Relaxed structures: amorphous Si60Al40 oxynitride with 39% N

A learned potential made each cell by melting and quenching, and DFT then relaxed it at 0 K.

A cell of the glass, with its volume free (Al16N24O38Si25), relaxed in r2SCAN+rVV10:
103
Lattice="10.6537 0 0 0 10.6537 0 0 0 10.6537" pbc="T T T"
Si 2.574 1.949 0.029
Si 4.23 8.028 0.043
N 1.593 6.068 0.099
O 4.442 9.753 0.194
N 1.847 0.376 0.449
Si 10.579 3.372 0.538
O 9.883 4.786 0.671
O 7.196 6.022 0.93
O 2.602 8.514 0.989
O 4.595 6.932 1.112
O 10.114 7.761 1.118
Si 4.425 3.778 1.222
Al 0.174 6.139 1.179
O 7.976 9.125 1.162
Si 3.094 10.074 1.243
O 7.974 1.216 1.392
N 3.578 2.31 1.381
O 6.062 3.757 1.415
O 10.587 2.596 1.971
Si 6.916 4.952 2.169
Si 7.866 10.498 2.19
O 3.812 4.795 2.354
Al 9.025 8.321 2.405
N 3.76 10.487 2.736
Al 4.61 6.499 2.77
O 8.345 4.521 2.922
O 6.442 10.289 2.912
O 0.072 6.099 2.988
Al 3.518 1.609 3.137
N 9.215 9.976 3.144
O 6.01 5.586 3.317
O 8.343 7.051 3.297
Si 0.557 2.894 3.41
O 1.504 4.205 3.434
Si 9.189 5.748 3.606
Si 5.087 9.733 3.6
O 1.637 1.622 3.794
N 4.943 8.057 3.794
Al 3.24 4.279 4.014
O 3.038 6.444 3.957
N 4.207 2.786 4.371
Al 1.268 5.908 4.493
Si 9.428 9.955 4.801
N 10.307 2.659 4.858
Si 3.711 7.709 4.871
O 2.811 9.069 4.87
O 5.185 10.327 5.138
N 9.739 5.539 5.239
Si 0.768 1.389 5.258
O 9.144 8.432 5.337
N 0.412 10.375 5.412
O 8.485 0.367 5.505
N 0.927 7.496 5.534
N 2.374 4.785 5.702
Si 1.489 9.08 5.79
Si 9.988 7.159 5.912
Al 9.314 3.842 6.005
Al 4.774 2.648 6.065
O 1.609 2.023 6.528
N 3.746 7.173 6.567
Si 5.085 0.17 6.657
O 3.804 1.2 6.729
N 6.268 1.419 6.834
N 7.654 3.902 6.791
Al 1.457 3.802 7.001
Si 3.316 5.491 6.985
O 7.151 6.955 6.988
Al 7.888 0.268 7.089
Al 6.615 5.351 7.156
N 4.83 4.474 7.256
O 2.267 9.503 7.285
O 9.715 7.18 7.489
O 10.412 3.456 7.555
O 8.036 9.352 7.728
Al 2.378 0.942 7.835
Si 7.17 2.581 7.752
Si 3.631 8.473 7.754
N 4.904 9.624 7.835
Si 8.233 7.768 7.887
N 8.527 1.606 8.196
N 2.272 4.907 8.229
Si 10.097 2.121 8.542
N 0.648 0.928 8.644
Si 5.184 4.278 9.04
O 6.258 3.051 9.051
O 6.268 5.594 9.095
O 3.239 1.644 9.216
N 3.321 7.805 9.258
N 8.292 7.452 9.55
Al 5.703 9.804 9.504
O 6.863 0.307 9.714
O 0.536 8.906 9.696
Si 2.301 4.777 9.94
O 5.841 8.025 10.01
Si 0.575 10.539 9.989
O 9.624 2.49 10.148
Si 6.926 6.745 10.177
Al 1.757 7.748 10.197
Al 8.257 1.095 10.326
N 4.029 4.375 10.262
O 9.617 10.504 10.403
N 1.474 3.309 10.469
Al 9.251 8.7 10.494

A cell of the glass, with its volume free (Al16N24O36Si24), relaxed in r2SCAN+rVV10:
100
Lattice="10.516 0 0 0 10.516 0 0 0 10.516" pbc="T T T"
N 9.826 3.298 0.051
N 2.353 7.609 0.059
Si 2.147 9.346 0.088
O 3.641 2.26 0.201
Si 4.007 7.225 0.551
Al 7.947 9.81 0.64
O 8.221 6.46 0.691
O 6.301 10.193 0.937
Si 4.744 9.825 1.137
O 4.41 5.785 1.237
N 1.394 10.063 1.408
Al 3.846 2.121 1.849
Al 9.405 3.002 1.807
N 4.323 8.328 1.829
O 2.522 4.281 1.914
Al 7.808 5.503 1.989
N 7.76 3.733 2.114
N 8.876 9.37 2.201
Si 10.458 10.294 2.247
O 4.141 0.41 2.252
O 9.56 1.219 2.41
Si 3.989 4.798 2.457
O 2.177 1.861 2.595
N 4.935 3.371 2.56
Si 1.607 3.373 2.892
O 0.069 3.674 2.861
Al 2.516 0.073 3.068
Si 6.537 3.134 3.123
N 7.46 6.703 3.273
O 1.921 7.433 3.293
Si 8.345 8.131 3.364
Al 3.755 7.662 3.524
O 6.974 1.635 3.597
Al 8.272 0.502 3.753
N 0.814 10.086 3.795
N 3.895 5.718 3.977
O 9.861 7.968 4.117
Si 0.962 8.387 4.097
O 2.194 3.63 4.345
O 3.323 9.242 4.305
O 6.489 4.173 4.451
Al 6.167 6.036 4.499
N 7.665 9.201 4.607
O 5.356 7.67 4.727
O 2.726 0.86 5.102
Si 2.662 4.947 5.12
N 9.465 0.543 5.278
Al 0.888 0.739 5.334
Si 6.198 8.863 5.47
O 5.358 10.257 5.462
Si 3.727 10.175 5.641
N 1 5.461 5.741
Al 9.203 9.086 5.745
O 1.186 8.284 5.752
O 9.019 3.832 5.864
O 7.204 5.816 5.999
Al 7.255 3.941 6.062
O 0.811 2.646 6.237
Si 10.515 4.148 6.367
O 3.368 4.287 6.389
Si 0.581 6.911 6.605
N 9.443 7.447 6.642
O 7.425 1.735 6.659
Si 8.872 1.079 6.761
Si 7.919 6.868 7.027
N 0.947 0.188 7.15
N 6.68 8.216 7.055
N 5.851 3.437 7.215
N 3.56 9.596 7.258
O 4.876 6.01 7.381
Si 4.534 4.456 7.489
O 8.711 10.003 7.515
Al 1.839 9.082 7.588
Si 0.889 1.823 7.699
Si 6.372 2.003 7.987
O 10.344 4.476 7.978
N 1.488 7.273 7.964
N 9.716 1.713 8.108
O 3.656 1.546 8.236
Al 7.121 9.519 8.295
N 5.906 0.343 8.36
Al 5.836 6.903 8.441
Si 4.232 0.024 8.564
N 7.638 6.31 8.586
Al 10.13 10.416 8.775
O 3.873 4.121 8.934
N 1.524 2.722 8.97
O 7.173 2.429 9.318
Si 3.188 2.706 9.292
O 1.119 9.621 9.317
Si 0.401 3.962 9.478
Si 1.187 6.832 9.576
Al 8.799 2.138 9.677
Si 8.522 7.073 9.794
O 10.121 7.344 9.773
O 7.84 8.662 9.751
O 5.066 7.428 9.854
O 1.213 5.261 9.992
O 9.037 0.361 10.192
N 3.751 9.986 10.177

A cell of the glass, with its volume free (Al17N23O37Si23), relaxed in r2SCAN+rVV10:
100
Lattice="10.6064 0 0 0 10.6064 0 0 0 10.6064" pbc="T T T"
O 3.466 0.309 0.243
O 3.182 6.425 0.533
Al 7.472 6.087 0.61
Al 3.556 9.187 0.584
O 9.793 0.862 0.716
Si 9.063 10.023 0.659
Al 10.457 4.711 0.84
N 7.374 10.317 0.926
O 5.722 2.024 1.009
Si 9.322 2.409 1.107
O 6.606 4.663 1.125
O 2.03 2.371 1.156
O 9.252 6.038 1.295
O 4.066 4.183 1.642
Si 5.571 3.555 1.672
N 7.359 7.657 1.687
O 2.242 8.666 1.749
N 4.864 8.88 1.742
Al 2.635 0.949 1.79
Si 6.879 1.109 1.804
Si 3.026 5.453 1.831
N 9.902 8.894 1.772
Si 6.514 9.104 1.833
O 1.509 4.889 2.038
O 10.264 3.347 2.122
Si 8.971 7.468 2.104
N 8.043 2.234 2.247
Al 1.359 3.187 2.496
Si 0.821 9.171 2.57
N 1.331 0.121 2.888
O 4.054 0.987 2.916
Al 3.664 8.103 2.903
N 3.324 6.387 3.185
O 5.742 3.029 3.281
N 6.565 10.513 3.264
O 8.932 7.01 3.698
O 5.754 6.016 3.798
Al 7.469 3.103 3.874
O 0.655 8.226 3.911
Si 4.956 10.571 3.857
N 2.007 2.43 4.052
Al 4.053 2.46 4.154
Si 4.296 5.597 4.337
Si 1.123 0.956 4.373
N 4.052 9.176 4.372
Al 7.26 6.284 4.627
Al 7.896 0.093 4.836
O 10.222 1.227 4.835
N 3.84 4.097 4.817
Si 9.852 7.998 4.75
O 9.085 9.4 4.856
O 7.92 1.869 5.064
N 7.546 4.5 5.111
N 4.59 0.858 5.378
Al 2.045 3.776 5.37
O 10.526 3.809 5.403
N 6.813 7.891 5.371
Si 3.317 10.172 5.662
N 1.8 0.203 5.792
O 4.104 6.572 5.818
Al 5.028 8.05 5.795
Al 9.526 2.441 5.934
O 9.942 6.944 5.936
N 1.756 5.46 5.983
Al 0.003 5.364 6.19
N 6.901 10.442 6.443
Si 7.037 3.957 6.671
Si 7.21 8.78 6.76
O 3.765 9.073 6.798
Si 5.7 0.98 6.891
O 2.697 2.69 6.864
Si 3.007 5.85 6.921
N 5.735 2.737 7.031
Al 1.513 1.329 7.286
O 8.415 3.266 7.321
O 10.543 2.087 7.519
O 6.684 5.328 7.502
O 8.582 8.497 7.532
Si 4.133 3.207 7.62
O 4.058 4.786 7.569
N 5.943 8.056 7.775
O 10.515 4.963 7.983
Al 4.669 9.217 8.313
N 4.897 0.396 8.361
N 2.44 6.496 8.425
Si 6.426 6.565 8.517
Al 9.728 3.365 8.571
O 2.196 0.646 8.705
Si 0.793 6.079 8.885
O 10.502 7.408 8.878
Si 8.976 7.928 8.989
O 3.892 2.678 9.172
Si 3.62 1.075 9.32
O 5.137 6.205 9.484
N 7.79 6.778 9.516
Si 3.613 6.724 9.638
O 3.759 8.428 9.632
O 9.136 9.282 9.858
O 0.898 5.442 10.309
N 9.464 3.445 10.367

A cell of the glass, with its volume free (Al15N23O36Si24), relaxed in r2SCAN+rVV10:
98
Lattice="10.3707 0 0 0 10.3707 0 0 0 10.3707" pbc="T T T"
O 7.576 9.741 0.078
Si 6.528 2.246 0.177
N 8.596 4.881 0.212
O 1.481 5.754 0.598
N 1.765 8.957 0.577
O 10.064 0.427 0.82
N 4.537 5.973 0.937
Si 5.75 7.226 1.049
O 9.681 7.407 1.024
Al 1.039 7.408 1.253
Si 1.338 0.007 1.429
N 6.174 1.122 1.439
N 2.527 1.229 1.406
N 6.193 3.602 1.44
Si 6.859 9.898 1.535
Si 7.548 4.833 1.574
O 7.046 6.359 1.644
Si 4.608 4.603 1.885
N 3.081 3.851 2.02
N 5.742 8.673 2.058
Al 1.735 5.085 2.257
Si 9.48 0.543 2.433
O 9.434 2.133 2.731
N 8.061 10.062 2.741
Si 6.026 2.21 2.806
Si 2.956 2.267 2.752
O 1.697 6.867 2.82
O 8.252 4.434 2.955
N 0.577 10.265 2.994
O 0.488 4.328 3.177
O 5.165 4.813 3.433
N 4.514 2.086 3.45
Si 9.51 3.561 3.509
Si 5.537 8.227 3.702
N 4.253 7.21 3.943
Al 2.582 7.834 4.048
O 2.749 9.548 4.062
N 7.023 1.926 4.177
O 6.9 7.48 4.153
Al 7.219 0.107 4.303
N 2.16 1.876 4.252
Si 1.591 0.278 4.358
O 9.544 7.581 4.405
Si 4.407 5.679 4.58
O 5.614 9.597 4.715
O 2.913 5.023 5.032
Si 8.126 7.756 5.117
Al 3.835 1.937 5.166
N 9.148 3.366 5.204
O 8.11 9.463 5.519
Si 7.627 2.622 5.598
O 1.933 7.441 5.643
Al 0.241 7.309 5.715
O 0.949 0.044 5.851
O 5.286 5.662 5.928
O 10.255 5.7 6.31
N 4.26 0.755 6.496
O 6.596 3.489 6.497
Si 9.92 4.116 6.511
O 7.937 6.953 6.474
Si 4.936 9.587 6.463
O 7.925 1.328 6.569
Si 2.577 4.417 6.561
N 3.973 3.372 6.671
O 4.14 8.23 6.654
O 1.13 3.406 6.803
Si 5.374 4.434 6.964
O 10.216 8.403 7.035
Si 7.709 10.163 7.016
Al 2.737 7.419 7.301
Si 0.633 9.815 7.351
N 6.266 9.528 7.489
Al 8.957 6.244 7.686
N 8.893 4.282 7.842
N 2.395 5.551 7.782
Al 4.239 1.925 7.868
O 1.98 9.067 8.049
O 8.519 9.745 8.331
N 0.214 0.731 8.404
Al 1.125 2.261 8.406
O 5.336 5.003 8.464
O 2.795 2.136 8.91
O 10.287 6.274 9.024
Al 7.017 8.653 9.027
O 8.154 7.178 9.068
O 3.217 7.426 9.156
Al 1.314 5.243 9.282
Si 9.003 3.666 9.421
Al 4.651 6.327 9.44
O 5.194 2.078 9.519
O 0.396 3.527 9.472
Al 9.082 0.521 9.607
Si 2.757 8.946 9.562
O 3.838 10.119 9.621
N 8.112 2.226 9.849
N 5.757 7.697 9.842
Si 9.114 6.513 10.214
Al 3.616 1.313 10.314

A cell of the glass, with its volume free (Al16N24O38Si25), relaxed in r2SCAN+rVV10:
103
Lattice="10.6109 0 0 0 10.6109 0 0 0 10.6109" pbc="T T T"
Si 3.527 2.844 0.127
N 8.915 8.847 0.092
Al 2.846 0.352 0.298
O 3.439 9.071 0.315
N 4.55 1.442 0.417
O 1.005 7.373 0.55
Si 7.727 10.096 0.64
N 6.249 9.21 0.815
N 1.14 10.005 0.837
Al 9.767 7.354 1.092
Si 2.009 8.553 1.086
N 3.42 5.988 1.171
Si 10.507 3.432 1.358
O 8.503 6.3 1.656
O 3.396 3.222 1.753
O 8.813 3.678 1.836
O 8.273 0.379 1.869
O 0.919 4.541 1.932
N 10.504 1.943 2.129
O 2.803 0.69 2.162
Al 2.608 4.701 2.209
Al 0.997 0.561 2.309
Al 4.502 1.653 2.405
Si 3.716 6.938 2.538
Si 5.894 9.049 2.456
Al 8.673 1.892 2.611
O 5.938 2.652 2.583
N 2.524 8.166 2.641
Si 8.454 5.076 2.661
O 5.147 7.616 2.702
O 10.316 7.808 2.905
O 4.959 10.336 2.859
O 7.362 8.949 3.012
O 3.389 5.666 3.636
N 7.125 4.944 3.674
O 9.728 5.264 3.7
Al 3.289 10.369 3.695
Si 6.434 3.373 3.939
Al 1.213 8.366 3.858
N 1.142 10.231 3.958
O 3.869 1.502 4.244
Si 9.815 6.799 4.156
N 7.758 2.298 4.332
Al 7.792 9.004 4.635
O 3.626 9.04 4.789
O 5.172 3.757 4.916
N 8.398 7.282 4.885
Si 7.206 6.042 5.043
O 0.648 6.992 4.999
N 8.937 10.386 5.123
Si 0.12 0.164 5.205
Al 4.377 5.323 5.154
O 5.677 6.453 5.348
N 10.315 1.838 5.44
Si 8.627 1.493 5.491
O 6.357 9.251 5.516
O 1.114 4.244 5.68
Si 3.787 1.711 5.919
Si 4.815 9.309 5.874
O 2.147 1.737 6.009
Si 0.906 2.754 6.242
O 7.801 5.236 6.357
Al 1.258 5.829 6.363
O 3.152 5.905 6.396
N 4.496 0.314 6.489
N 0.256 9.969 6.673
O 4.027 2.981 7.035
Al 9.067 10.018 6.999
O 1.769 7.794 7.077
O 8.29 1.158 7.172
N 4.392 8.367 7.254
Si 3.293 7.179 7.51
Si 1.276 9.255 7.712
O 0.662 2.853 7.858
O 5.865 4.712 7.942
Si 7.367 5.281 7.901
O 0.4 5.596 8.004
Al 4.023 10.051 7.969
O 8.575 8.812 8.075
Si 4.871 3.495 8.329
O 2.374 10.166 8.45
O 8.507 4.271 8.593
O 7.417 6.696 8.697
O 5.759 2.199 8.762
Al 8.511 1.464 8.931
N 2.79 6.615 9.047
O 0.476 8.666 9.017
Si 9.933 4.904 9.17
Si 8.598 7.708 9.261
N 5.147 10.08 9.291
N 10.182 0.948 9.394
Si 0.675 2.264 9.391
Al 0.961 6.923 9.359
N 4.088 4.17 9.754
Si 5.725 0.957 9.855
N 9.722 6.491 9.852
N 7.386 0.732 10.094
O 5.089 7.139 10.076
N 2.172 1.957 10.152
N 10.538 3.661 10.213
Si 3.895 5.945 10.166
Al 10.434 9.934 10.173
Si 5.063 8.758 10.321

A cell of the glass, with its volume free (Al16N24O36Si24), relaxed in r2SCAN+rVV10:
100
Lattice="10.4227 0 0 0 10.4227 0 0 0 10.4227" pbc="T T T"
O 1.89 2.286 0.128
Si 8.723 8.992 0.288
O 9.809 10.357 0.321
N 0.764 5.269 0.659
O 7.972 5.417 0.783
Si 3.298 2.087 0.857
Al 2.321 6.395 0.862
O 5.788 4.018 1.246
N 6.33 1 1.269
Al 6.954 2.67 1.445
O 4.76 8.713 1.396
Si 5.215 7.213 1.627
N 3.497 0.721 1.802
O 3.232 3.462 1.863
Al 5.123 10.309 1.956
Si 9.902 10.388 1.993
O 10.302 3.381 2.105
N 3.895 6.136 2.074
O 1.575 7.297 2.145
N 8.881 8.912 2.1
Si 0.304 4.956 2.321
N 6.731 7.235 2.44
N 0.913 9.84 2.547
O 9.078 1.166 2.613
Al 4.702 4.501 2.59
Al 7.679 5.488 2.655
O 7.877 3.412 2.78
Si 2.314 0.303 2.927
Al 0.225 8.114 2.912
N 9.514 5.883 3.098
Si 9.274 2.666 3.174
Si 7.453 8.562 3.181
N 1.676 1.834 3.44
Si 2.435 3.373 3.427
N 1.58 4.917 3.543
Al 2.621 6.6 3.462
O 6.332 9.84 3.521
O 6.097 5.045 3.556
O 3.191 9.871 4.035
O 3.931 3.621 4.08
N 0.671 7.68 4.625
O 3.534 7.334 4.695
O 8.139 8.362 4.666
N 9.792 2.619 4.79
Al 0.063 5.93 4.756
Si 0.904 1.726 4.996
O 5.215 1.394 5.096
Si 6.027 0.018 5.156
O 0.472 0.145 5.267
O 7.852 4.483 5.324
Al 6.267 5.12 5.282
Si 3.504 8.837 5.285
Al 4.096 2.651 5.658
N 2.146 2.55 5.82
Si 0.756 8.975 5.755
N 5.097 9.188 5.866
N 7.558 0.163 5.979
Si 9.026 3.635 5.987
O 5.903 6.565 6.074
O 5.204 4.071 6.214
Si 8.297 8.996 6.212
N 10.222 4.886 6.262
N 2.304 9.038 6.481
Si 5.781 7.94 6.838
N 9.845 8.647 6.845
N 8.424 2.697 7.332
O 7.3 8.3 7.283
Si 7.74 1.08 7.443
Al 2.153 2.633 7.617
N 4.044 2.622 7.711
Si 4.937 4.121 7.836
Si 0.222 5.136 7.85
Al 2.337 9.962 8.035
O 1.428 1.096 8.074
O 0.699 6.661 8.174
O 4.875 7.819 8.176
O 8.909 0.338 8.302
O 1.428 4.081 8.416
O 3.99 5.334 8.375
Si 10.34 8.085 8.42
N 6.337 1.036 8.51
O 3.819 0.033 8.725
Si 4.68 1.379 8.729
O 6.27 4.354 8.712
O 0.912 9.304 8.936
Si 8.744 3.143 8.99
N 9.385 4.743 8.966
Al 0.026 0.636 9.099
Si 4.29 6.728 9.167
O 10.137 2.368 9.488
N 9.363 7.724 9.816
O 2.95 7.161 9.896
Si 7.004 0.903 10.142
Al 0.834 3.594 10.126
O 4.456 2.193 10.157
N 7.751 2.521 10.219
O 7.394 9.675 10.181
Al 6.485 4.935 10.333
Al 9.445 5.94 10.337
O 5.471 6.479 10.402
